Relaxed surfaces of AgMg2GaSe4 (Pmn21)

Miller indices refer to the conventional cell with roughly a = 8.4 Å, b = 7.2 Å, c = 6.8 Å. A slab's termination, or an adsorbate's site, needn't be the most stable one. Unless it was free, the lattice is the bulk crystal's, which may come from another functional.

A (110) slab (4 Ag, 4 Ga, 8 Mg and 16 Se atoms), relaxed in r2SCAN:
32
Lattice="6.8313 0 0 0 11.0851 0 0 0 24.3324" pbc="T T F"
Se 0.703 2.693 7.188
Se 4.302 10.868 7.644
Ag 3.108 2.064 7.834
Mg 6.585 0.64 8.236
Se 0.804 6.357 8.509
Ga 0.103 4.112 8.988
Se 4.461 4.066 9.04
Mg 3.226 6.246 9.106
Se 1.075 10.152 9.721
Ga 3.496 10.294 9.786
Mg 0.039 7.91 10.398
Se 4.3 8.079 10.431
Mg 3.475 3.103 11.217
Se 0.885 3.276 11.15
Ag 0.061 0.741 11.519
Se 4.224 0.676 11.583
Se 0.808 7.161 12.75
Ag 3.477 7.097 12.814
Mg 0.059 4.734 13.115
Se 4.3 4.561 13.182
Se 0.884 10.844 13.901
Mg 3.455 11.013 13.934
Ga 0.08 8.629 14.546
Se 4.491 8.77 14.611
Mg 6.642 1.592 15.227
Ga 3.519 3.725 15.345
Se 1.045 3.772 15.292
Se 4.22 1.481 15.824
Mg 3.169 7.198 16.097
Ag 6.524 5.773 16.498
Se 0.886 8.055 16.688
Se 4.119 5.144 17.145

A (230) slab (10 Ag, 10 Ga, 20 Mg and 40 Se atoms), relaxed in r2SCAN:
80
Lattice="6.8313 0 0 0 29.1808 0 0 0 24.8715" pbc="T T F"
Se 4.311 7.808 7.219
Se 4.436 0.705 7.315
Se 0.805 3.054 7.328
Se 0.716 10.753 7.337
Ag 3.123 10.015 7.85
Ga 6.637 1.052 8.007
Mg 6.581 8.548 7.982
Mg 3.216 2.769 8.053
Se 3.999 26.014 8.853
Se 1.084 6.681 9.074
Ga 3.502 6.828 9.204
Se 0.823 14.094 9.34
Se 4.329 18.679 9.289
Mg 3.565 28.388 9.307
Se 0.872 28.631 9.298
Se 4.312 4.528 9.444
Ga 0.114 11.803 9.375
Se 4.468 11.758 9.414
Se 0.798 21.638 9.396
Mg 0.046 4.387 9.454
Mg 3.249 13.897 9.915
Ag 3.23 20.953 9.91
Ag 6.301 26.235 9.866
Mg 6.605 19.458 10.014
Mg 3.506 25.076 11.106
Se 4.224 7.917 11.25
Ag 0.065 7.964 11.177
Se 1.083 17.628 11.212
Se 0.884 10.534 11.32
Ga 3.505 17.774 11.296
Se 4.292 0.52 11.444
Mg 3.479 10.376 11.353
Ga 0.12 22.686 11.41
Se 4.511 22.699 11.434
Mg 0.05 0.57 11.529
Se 0.795 3.077 11.535
Mg 0.049 15.303 11.466
Ag 3.474 3.06 11.578
Se 4.309 15.465 11.56
Se 0.928 24.945 11.561
Se 0.894 6.528 13.312
Ag 0.058 18.932 13.293
Se 4.211 18.915 13.336
Mg 3.466 21.422 13.342
Se 4.344 26.228 13.31
Mg 3.465 6.69 13.405
Se 0.876 21.472 13.427
Se 1.095 28.474 13.438
Mg 0.063 11.616 13.518
Ga 3.536 28.487 13.461
Ga 0.09 4.219 13.575
Se 4.3 11.458 13.551
Se 0.809 14.076 13.622
Se 4.499 4.364 13.659
Ag 3.481 14.028 13.695
Mg 0.09 26.097 13.766
Mg 3.189 2.535 14.857
Ag 6.646 1.04 14.961
Mg 6.664 8.095 14.957
Ag 2.886 24.939 15.005
Se 0.896 17.465 15.428
Mg 3.462 17.606 15.417
Se 4.213 0.355 15.476
Se 4.239 7.899 15.531
Se 1.052 10.234 15.458
Ga 3.529 10.189 15.497
Se 0.913 3.314 15.583
Se 4.287 22.543 15.573
Mg 0.15 22.785 15.565
Ga 0.086 15.165 15.668
Se 4.5 15.312 15.797
Se 0.583 25.159 16.019
Mg 6.632 19.223 16.819
Mg 3.166 13.444 16.89
Ga 3.221 20.94 16.865
Ag 6.538 11.978 17.022
Se 4.131 11.24 17.534
Se 4.221 18.938 17.543
Se 1.021 21.287 17.557
Se 0.895 14.184 17.652

A (010) slab (4 Ag, 4 Ga, 8 Mg and 16 Se atoms), relaxed in r2SCAN:
32
Lattice="6.8313 0 0 0 8.4852 0 0 0 26.5941" pbc="T T F"
Se 3.899 0 7.009
Se 4.411 4.243 7.433
Ag 6.267 0 7.912
Ga 6.607 4.243 8.112
Mg 3.541 1.995 8.438
Mg 3.541 6.491 8.438
Se 0.866 2.208 8.537
Se 0.866 6.277 8.537
Se 4.315 1.998 10.939
Se 4.315 6.488 10.939
Mg 0.064 2.106 11.022
Mg 0.064 6.379 11.022
Se 1.099 0 11.996
Ga 3.52 0 12.025
Ag 3.467 4.243 12.138
Se 0.811 4.243 12.254
Se 4.226 0 14.34
Ag 0.051 0 14.457
Ga 0.104 4.243 14.569
Se 4.515 4.243 14.598
Mg 3.48 2.137 15.572
Mg 3.48 6.349 15.572
Se 0.9 2.245 15.655
Se 0.9 6.24 15.655
Se 4.282 2.035 18.057
Se 4.282 6.451 18.057
Mg 0.125 2.248 18.156
Mg 0.125 6.237 18.156
Ga 3.192 0 18.482
Ag 2.851 4.243 18.682
Se 0.996 0 19.161
Se 0.484 4.243 19.586

A (120) slab (8 Ag, 8 Ga, 16 Mg and 32 Se atoms), relaxed in r2SCAN:
64
Lattice="6.8313 0 0 0 18.4087 0 0 0 26.8602" pbc="T T F"
Se 4.429 1.511 7.226
Se 0.796 3.859 7.44
Ga 6.634 1.806 7.926
Se 4.29 8.633 7.857
Mg 3.212 3.521 8.127
Se 0.754 11.503 8.309
Se 3.982 15.897 8.369
Mg 6.563 9.27 8.716
Ag 3.199 10.809 8.799
Mg 3.556 18.219 9.032
Se 0.866 0.079 9.059
Ag 6.309 16.055 9.333
Mg 0.035 4.994 9.689
Se 4.31 5.138 9.656
Se 1.062 7.303 9.651
Ga 3.479 7.469 9.729
Ga 0.085 12.27 10.445
Mg 3.515 14.702 10.505
Se 4.483 12.309 10.569
Se 0.923 14.513 10.823
Se 4.29 0.884 11.306
Mg 0.048 0.997 11.378
Ag 3.451 3.411 11.522
Se 0.784 3.466 11.631
Se 4.215 8.291 11.879
Ag 0.059 8.266 11.952
Se 0.876 10.815 12.243
Mg 3.458 10.744 12.308
Se 4.286 15.638 12.877
Mg 0.038 15.497 13.011
Se 1.066 17.862 13.105
Ga 3.488 17.883 13.113
Ga 0.072 4.437 13.747
Se 4.481 4.458 13.755
Mg 3.454 6.823 13.849
Se 0.871 6.681 13.984
Se 4.291 11.505 14.617
Mg 0.042 11.576 14.552
Ag 3.475 14.054 14.908
Se 0.799 14.029 14.981
Se 4.2 0.445 15.229
Ag 0.036 0.501 15.338
Mg 3.464 2.914 15.483
Se 0.874 3.027 15.554
Se 4.339 7.807 16.037
Se 1.067 10.011 16.291
Mg 0.099 7.618 16.355
Ga 3.501 10.049 16.415
Ga 0.063 14.85 17.131
Se 4.478 15.017 17.209
Se 0.894 17.182 17.204
Mg 3.451 17.326 17.171
Ag 2.893 6.265 17.527
Se 4.282 3.832 17.802
Mg 0.14 4.101 17.828
Ag 6.615 11.51 18.061
Mg 3.147 13.05 18.145
Se 0.566 6.423 18.491
Se 4.169 10.817 18.551
Mg 6.628 0.39 18.734
Ga 3.218 2.105 18.935
Se 0.875 13.687 19.003
Se 4.212 0.052 19.42
Se 1.014 2.4 19.634

A (120) slab (8 Ag, 8 Ga, 16 Mg and 32 Se atoms), relaxed in r2SCAN:
64
Lattice="6.8313 0 0 0 18.4087 0 0 0 28.5757" pbc="T T F"
Se 4.286 0.684 7.127
Se 0.684 3.597 7.516
Mg 6.576 1.31 7.913
Ag 3.076 2.784 7.957
Se 4.226 15.462 8.645
Se 1.087 17.744 8.803
Ga 3.55 17.724 8.921
Mg 6.511 15.791 9.533
Ga 0.086 4.406 9.653
Se 4.443 4.38 9.688
Se 0.788 6.693 9.91
Mg 3.214 6.43 10.441
Se 4.201 11.384 10.359
Ag 3.633 13.952 10.714
Se 0.88 14.097 11.018
Ag 0.079 0.349 11.058
Se 4.231 0.293 11.091
Mg 6.476 11.891 11.215
Mg 3.468 2.731 11.403
Se 0.875 2.921 11.434
Mg 0.004 7.659 12.149
Se 4.266 7.887 12.195
Se 1.02 10.022 12.2
Ga 3.441 10.201 12.252
Ga 0.089 15.022 13.118
Se 4.498 14.99 13.069
Mg 3.485 17.339 13.13
Se 0.891 17.287 13.224
Se 4.286 3.672 13.691
Mg 0.049 3.775 13.713
Ag 3.424 6.207 14.138
Se 0.755 6.214 14.161
Se 4.17 11.048 14.415
Ag 0.008 11.054 14.438
Mg 3.465 13.487 14.862
Se 0.87 13.589 14.885
Mg 0.07 18.331 15.446
Se 4.307 18.383 15.351
Ga 3.505 2.239 15.457
Se 1.082 2.271 15.506
Ga 0.025 7.06 16.324
Se 4.435 7.239 16.376
Se 0.851 9.374 16.381
Mg 3.42 9.602 16.427
Se 4.29 14.341 17.141
Mg 0.052 14.53 17.172
Mg 3.06 5.37 17.361
Ag 3.495 16.913 17.518
Se 0.816 16.968 17.485
Se 4.296 3.164 17.558
Ag 0.217 3.31 17.862
Mg 6.629 10.831 18.134
Se 0.786 5.878 18.217
Se 4.203 10.568 18.666
Se 1.027 12.882 18.887
Ga 3.501 12.855 18.923
Mg 3.096 1.471 19.043
Ga 0.135 17.946 19.654
Se 4.502 17.926 19.772
Se 0.811 1.8 19.931
Ag 6.492 14.477 20.619
Mg 3.161 15.952 20.663
Se 4.099 13.665 21.06
Se 0.87 16.578 21.449

A (010) slab (4 Ag, 4 Ga, 8 Mg and 16 Se atoms), relaxed in r2SCAN:
32
Lattice="6.8313 0 0 0 8.4852 0 0 0 26.2539" pbc="T T F"
Se 4.16 1.985 7.062
Se 4.16 6.501 7.062
Mg 6.458 2.099 7.963
Mg 6.458 6.387 7.963
Se 1.023 0 8.09
Ga 3.494 0 8.195
Ag 3.599 4.243 8.336
Se 0.841 4.243 8.614
Ag 0.018 0 10.558
Se 4.181 0 10.57
Ga 0.085 4.243 10.916
Se 4.493 4.243 10.912
Mg 3.472 2.101 11.871
Se 0.88 2.21 11.93
Se 0.88 6.275 11.93
Mg 3.472 6.384 11.871
Se 4.296 2.032 14.324
Se 4.296 6.453 14.324
Mg 0.057 2.141 14.383
Mg 0.057 6.344 14.383
Se 1.078 0 15.342
Ga 3.5 0 15.338
Se 0.765 4.243 15.684
Ag 3.434 4.243 15.695
Se 4.256 0 17.64
Ag 0.184 0 17.917
Ga 0.078 4.243 18.059
Se 4.438 4.243 18.164
Mg 3.043 2.144 18.291
Mg 3.043 6.341 18.291
Se 0.744 2.258 19.192
Se 0.744 6.227 19.192

A (230) slab (10 Ag, 10 Ga, 20 Mg and 40 Se atoms), relaxed in r2SCAN with the first 16 atoms held:
80
Lattice="6.8313 0 0 0 29.1808 0 0 0 22.97" pbc="T T F"
Se 0.996 28.523 11.348
Mg 3.404 6.708 11.435
Se 4.146 18.798 11.352
Ag 6.82 18.848 11.441
Se 0.822 21.412 11.405
Se 4.238 26.293 11.435
Ga 3.413 28.562 11.417
Se 0.822 6.589 11.535
Mg 6.82 11.617 11.517
Ag 3.404 14.034 11.529
Mg 3.404 21.265 11.453
Mg 6.82 26.174 11.535
Ga 6.829 4.32 11.553
Se 4.412 4.359 11.622
Se 4.238 11.47 11.565
Se 0.731 14.084 11.618
Se 0.924 6.745 6.947
Se 0.812 0.132 7.016
Se 4.148 4.313 7.07
Se 3.944 26.088 7.051
Ag 6.049 27.407 7.242
Se 4.208 18.747 7.288
Se 4.344 11.602 7.387
Se 0.715 13.998 7.389
Se 0.711 21.632 7.396
Ga 3.039 6.213 7.727
Mg 2.967 28.28 7.67
Mg 6.499 4.737 7.877
Ga 6.565 11.98 8.019
Mg 6.484 19.495 8.037
Ag 3.153 21.045 7.999
Mg 3.138 13.708 8.083
Se 4.129 7.779 9.182
Se 0.974 17.656 9.232
Mg 3.429 25.046 9.248
Mg 6.819 0.661 9.312
Ag 6.822 7.573 9.255
Se 0.775 10.367 9.322
Ga 3.391 17.79 9.259
Ag 3.427 3.168 9.423
Mg 3.427 10.246 9.443
Se 4.231 15.477 9.447
Ga 0.059 22.722 9.398
Se 4.198 0.574 9.476
Mg 6.792 15.357 9.522
Se 0.828 24.943 9.478
Se 0.733 3.199 9.56
Se 4.449 22.664 9.609
Se 4.149 0.502 13.41
Se 1.033 10.217 13.361
Mg 3.376 17.524 13.448
Ag 0.011 0.533 13.547
Se 0.783 3.127 13.494
Se 4.244 7.939 13.492
Se 0.815 17.405 13.523
Mg 0.011 22.636 13.527
Ga 3.475 10.16 13.572
Se 4.19 22.515 13.648
Mg 3.403 3.04 13.658
Mg 0.013 7.836 13.722
Ga 6.807 15.092 13.711
Se 4.39 15.225 13.738
Ag 3.406 25.309 13.715
Se 0.713 25.103 13.788
Mg 3.069 13.386 14.933
Mg 6.554 19.173 14.887
Ag 6.568 11.837 14.971
Ga 3.15 20.902 14.951
Mg 3.083 28.145 15.093
Ga 6.455 26.668 15.244
Mg 6.383 4.602 15.3
Se 4.127 11.25 15.574
Se 4.13 18.883 15.581
Se 0.928 21.28 15.583
Ag 2.633 5.475 15.728
Se 0.792 14.135 15.682
Se 0.528 6.794 15.919
Se 0.732 28.568 15.9
Se 4.228 3.569 15.954
Se 4.34 26.137 16.023

A (100) slab (4 Ag, 4 Ga, 8 Mg and 16 Se atoms), relaxed in r2SCAN with the first 16 atoms held:
32
Lattice="6.8313 0 0 0 7.1331 0 0 0 29.3825" pbc="T T F"
Se 0.822 2.36 11.443
Mg 3.404 2.331 11.595
Mg 6.82 4.802 11.557
Se 4.238 4.773 11.709
Se 4.146 1.036 13.697
Ag 6.82 1.138 13.697
Se 0.996 5.788 13.697
Ga 3.413 5.866 13.697
Se 4.238 4.773 15.685
Mg 3.404 2.331 15.8
Mg 6.82 4.802 15.838
Se 0.822 2.36 15.952
Se 4.412 1.346 17.94
Ga 6.829 1.267 17.94
Ag 3.404 5.995 17.94
Se 0.731 6.097 17.94
Se 4.133 4.95 6.914
Se 0.749 2.336 7.439
Mg 6.404 4.582 7.781
Mg 3.197 2.886 7.868
Ag 3.513 5.776 9.304
Ga 6.806 1.271 9.446
Se 4.369 1.275 9.468
Se 0.762 6.1 9.461
Se 0.822 2.36 19.914
Mg 3.41 2.304 20.115
Mg 0.036 4.828 20.093
Se 4.269 4.739 20.159
Ag 6.555 0.638 21.607
Ga 3.105 6.213 21.602
Se 4.079 1.07 22.25
Se 0.989 5.626 22.318

A (100) slab (4 Ag, 4 Ga, 8 Mg and 16 Se atoms), relaxed in r2SCAN with the first 16 atoms held:
32
Lattice="6.8313 0 0 0 7.1331 0 0 0 31.3325" pbc="T T F"
Mg 3.404 2.331 11.443
Se 4.238 4.773 11.557
Se 4.146 1.036 13.545
Ag 6.82 1.138 13.545
Se 0.996 5.788 13.545
Ga 3.413 5.866 13.545
Se 4.238 4.773 15.533
Mg 3.404 2.331 15.647
Mg 6.82 4.802 15.685
Se 0.822 2.36 15.8
Se 4.412 1.346 17.788
Ga 6.829 1.267 17.788
Ag 3.404 5.995 17.788
Se 0.731 6.097 17.788
Se 0.822 2.36 19.776
Mg 6.82 4.802 19.89
Se 0.715 2.082 7.082
Mg 1.548 3.653 8.727
Ga 6.575 1.2 8.978
Se 4.204 1.482 9.178
Se 0.556 5.963 9.281
Ag 3.027 6.433 9.858
Se 0.819 2.383 11.074
Mg 6.795 4.801 11.44
Mg 3.379 2.332 19.892
Se 4.235 4.75 20.259
Ag 6.443 0.7 21.474
Se 3.971 1.17 22.052
Se 0.788 5.651 22.154
Ga 3.159 5.933 22.354
Mg 4.964 3.48 22.606
Se 4.13 5.051 24.25

A (110) slab (6 Ag, 6 Ga, 12 Mg and 24 Se atoms), relaxed in r2SCAN with the first 22 atoms held:
48
Lattice="6.8313 0 0 0 11.0851 0 0 0 29.7925" pbc="T T F"
Mg 3.404 3.109 11.232
Se 4.146 0.667 11.594
Ag 6.82 0.732 11.672
Ag 3.404 7.105 12.66
Se 0.731 7.171 12.738
Mg 6.82 4.729 13.1
Se 4.238 4.593 13.175
Mg 3.404 10.976 13.938
Se 0.822 10.878 14.059
Ga 6.829 8.653 14.501
Se 4.412 8.703 14.561
Se 0.996 3.724 15.231
Ga 3.413 3.775 15.292
Se 4.238 1.549 15.734
Mg 6.82 1.452 15.854
Se 0.822 7.835 16.617
Mg 3.404 7.699 16.693
Se 4.146 5.257 17.054
Ag 6.82 5.322 17.132
Ag 3.404 0.61 18.12
Se 0.731 0.676 18.198
Mg 6.82 9.319 18.56
Se 0.625 2.697 7.188
Se 4.228 10.902 7.638
Ag 3.036 2.099 7.826
Mg 6.515 0.648 8.256
Se 0.733 6.359 8.503
Ga 0.038 4.113 8.993
Se 4.394 4.07 9.063
Mg 3.155 6.244 9.09
Se 0.994 10.197 9.789
Ga 3.414 10.322 9.772
Mg 6.814 7.926 10.386
Se 4.247 8.103 10.352
Se 0.815 3.266 11.149
Se 4.231 9.161 18.643
Se 0.832 4.324 19.441
Mg 3.398 4.502 19.407
Ga 6.829 2.105 20.02
Se 4.41 2.23 20.003
Mg 6.57 6.184 20.703
Se 0.979 8.357 20.73
Ga 3.454 8.315 20.8
Se 4.149 6.068 21.289
Mg 3.099 0.695 21.537
Ag 6.451 10.329 21.967
Se 0.812 1.526 22.155
Se 4.04 9.73 22.605
